Relaxed structures: Im-3m W(110) on Fm-3m CaO(100)

10 cells of W(110) on 6 of CaO(100), with [1-1-2] along [01-3]; the film is strained by +1.8% and −4.0% in the plane and +1.1% along its normal. The learned potential PET-MAD placed the film on the substrate, for up to three pairs of terminations. DFT then relaxed up to 6 Å on each side of the interface, with the rest of the substrate held and the rest of the film rigid, and the same atoms of each slab alone.

The interface (Ca48O48W60), relaxed in r2SCAN+rVV10:
156
Lattice="3.3892 6.7783 0 -6.7783 6.7783 0 0 0 44.8" pbc="T T F"
O -0.001 3.386 6.946
Ca -1.694 5.081 6.915
Ca 1.696 5.081 6.915
O -3.39 6.775 6.946
O -0.001 6.775 6.946
O 3.389 6.775 6.946
Ca -5.083 8.47 6.915
Ca -1.694 8.47 6.915
Ca 1.696 8.47 6.915
O -3.39 10.165 6.946
O -0.001 10.165 6.946
Ca -1.694 11.859 6.915
Ca -3.388 3.388 9.281
Ca 0.001 3.388 9.281
O -1.695 5.084 9.291
O 1.694 5.084 9.291
Ca -6.778 6.777 9.281
Ca -3.389 6.777 9.281
Ca 0.001 6.777 9.281
O -5.085 8.473 9.291
O -1.695 8.473 9.291
O 1.694 8.473 9.291
Ca -3.389 10.166 9.281
O -1.695 11.862 9.291
O 0 0 11.673
Ca -1.695 1.695 11.673
O -3.389 3.389 11.673
O 0 3.389 11.673
Ca -5.084 5.084 11.673
Ca -1.695 5.084 11.673
Ca 1.695 5.084 11.673
O -3.389 6.778 11.673
O 0 6.778 11.673
Ca -5.084 8.473 11.673
Ca -1.695 8.473 11.673
O -3.389 10.168 11.673
Ca 0 0 14.069
O -1.695 1.695 14.069
Ca -3.389 3.389 14.069
Ca 0 3.389 14.069
O -5.084 5.084 14.069
O -1.695 5.084 14.069
O 1.695 5.084 14.069
Ca -3.389 6.778 14.069
Ca 0 6.778 14.069
O -5.084 8.473 14.069
O -1.695 8.473 14.069
Ca -3.389 10.168 14.069
O 0 0 16.466
Ca -1.695 1.695 16.466
O -3.389 3.389 16.466
O 0 3.389 16.466
Ca -5.084 5.084 16.466
Ca -1.695 5.084 16.466
Ca 1.695 5.084 16.466
O -3.389 6.778 16.466
O 0 6.778 16.466
Ca -5.084 8.473 16.466
Ca -1.695 8.473 16.466
O -3.389 10.168 16.466
Ca 0 0 18.863
O -1.695 1.695 18.863
Ca -3.389 3.389 18.863
Ca 0 3.389 18.863
O -5.084 5.084 18.863
O -1.695 5.084 18.863
O 1.695 5.084 18.863
Ca -3.389 6.778 18.863
Ca 0 6.778 18.863
O -5.084 8.473 18.863
O -1.695 8.473 18.863
Ca -3.389 10.168 18.863
O -0.038 0.041 21.247
Ca -1.693 1.693 21.216
Ca -5.087 5.091 21.229
Ca -1.693 5.084 21.216
Ca 1.709 5.091 21.249
O -3.348 6.735 21.247
Ca -5.077 8.463 21.229
Ca -1.705 8.464 21.25
O -3.388 10.167 21.212
O -3.319 3.387 21.311
O -0.066 3.389 21.31
O 0.002 6.777 21.289
O -5.072 8.469 23.443
O -1.7 11.861 23.444
O 1.689 5.143 23.483
O -1.683 8.411 23.482
Ca 0.193 3.367 23.737
Ca 0.003 6.776 23.748
Ca -3.458 6.875 23.741
Ca -3.386 10.166 23.661
Ca -0.186 10.185 23.741
Ca -3.315 13.457 23.74
O -1.764 1.801 24.246
O -1.609 4.968 24.247
W -1.801 1.941 26.201
W -1.563 4.823 26.202
W -3.902 6.085 26.844
W 1.171 6.051 26.79
W -6.237 7.454 26.843
W -1.141 7.486 26.794
W -3.546 8.801 26.837
W -3.201 11.516 26.837
W 0.82 3.358 26.854
W -0.79 10.179 26.856
W -0.523 2.715 28.949
W -2.835 4.045 28.95
W -5.237 5.415 29.009
W -0.169 5.405 28.953
W -2.501 6.748 28.969
W 2.532 6.79 28.968
W -4.9 8.123 29.008
W 0.2 8.133 28.953
W -2.187 9.48 28.994
W -4.561 10.836 28.993
W -1.85 2.022 31.233
W 0.857 3.378 31.233
W -1.508 4.737 31.233
W -3.874 6.085 31.241
W 1.199 6.09 31.23
W -1.167 7.448 31.23
W -6.263 7.452 31.241
W -3.539 8.8 31.241
W -0.826 10.159 31.233
W -3.209 11.516 31.241
W -0.493 2.702 33.486
W -2.865 4.057 33.486
W -5.237 5.413 33.486
W -0.154 5.413 33.486
W -2.526 6.769 33.486
W 2.558 6.769 33.486
W -4.899 8.124 33.486
W 0.185 8.124 33.486
W -2.187 9.48 33.486
W -4.56 10.836 33.486
W -1.844 2.025 35.733
W 0.868 3.381 35.733
W -1.505 4.736 35.733
W -3.877 6.092 35.733
W 1.207 6.092 35.733
W -6.25 7.447 35.733
W -1.166 7.447 35.733
W -3.538 8.803 35.733
W -0.827 10.159 35.733
W -3.199 11.514 35.733
W -0.484 2.703 37.916
W -2.857 4.058 37.916
W -5.229 5.414 37.916
W -0.146 5.414 37.916
W -2.518 6.769 37.916
W 2.566 6.769 37.916
W -4.89 8.125 37.916
W 0.193 8.125 37.916
W -2.179 9.481 37.916
W -4.551 10.836 37.916

The strained slab of Im-3m W(110) alone (W60), relaxed in r2SCAN+rVV10:
60
Lattice="3.3892 6.7783 0 -6.7783 6.7783 0 0 0 25.6" pbc="T T F"
W -1.845 2.017 7.24
W 0.866 3.373 7.24
W -1.506 4.729 7.24
W -3.879 6.084 7.24
W 1.205 6.085 7.24
W -6.251 7.44 7.24
W -1.168 7.44 7.24
W -3.54 8.796 7.24
W -0.829 10.151 7.24
W -3.201 11.507 7.24
W -0.49 2.695 9.421
W -2.863 4.051 9.42
W -5.235 5.406 9.421
W -0.151 5.406 9.421
W -2.524 6.762 9.421
W 2.56 6.762 9.421
W -4.896 8.117 9.421
W 0.188 8.117 9.421
W -2.185 9.473 9.421
W -4.557 10.829 9.42
W -1.846 2.017 11.686
W 0.865 3.373 11.686
W -1.507 4.729 11.686
W -3.88 6.084 11.686
W 1.204 6.084 11.686
W -6.252 7.44 11.686
W -1.168 7.44 11.686
W -3.541 8.796 11.686
W -0.829 10.151 11.686
W -3.202 11.507 11.686
W -0.491 2.696 13.932
W -2.864 4.051 13.932
W -5.236 5.407 13.932
W -0.152 5.407 13.932
W -2.525 6.763 13.932
W 2.559 6.762 13.932
W -4.897 8.118 13.932
W 0.187 8.118 13.932
W -2.186 9.474 13.932
W -4.558 10.829 13.932
W -1.842 2.018 16.179
W 0.869 3.374 16.179
W -1.503 4.73 16.179
W -3.876 6.086 16.179
W 1.208 6.086 16.179
W -6.248 7.441 16.179
W -1.164 7.441 16.179
W -3.537 8.797 16.179
W -0.825 10.153 16.179
W -3.198 11.508 16.179
W -0.483 2.696 18.363
W -2.855 4.052 18.363
W -5.228 5.407 18.363
W -0.144 5.407 18.363
W -2.516 6.763 18.363
W 2.567 6.763 18.363
W -4.889 8.119 18.363
W 0.195 8.119 18.363
W -2.178 9.475 18.363
W -4.55 10.83 18.363
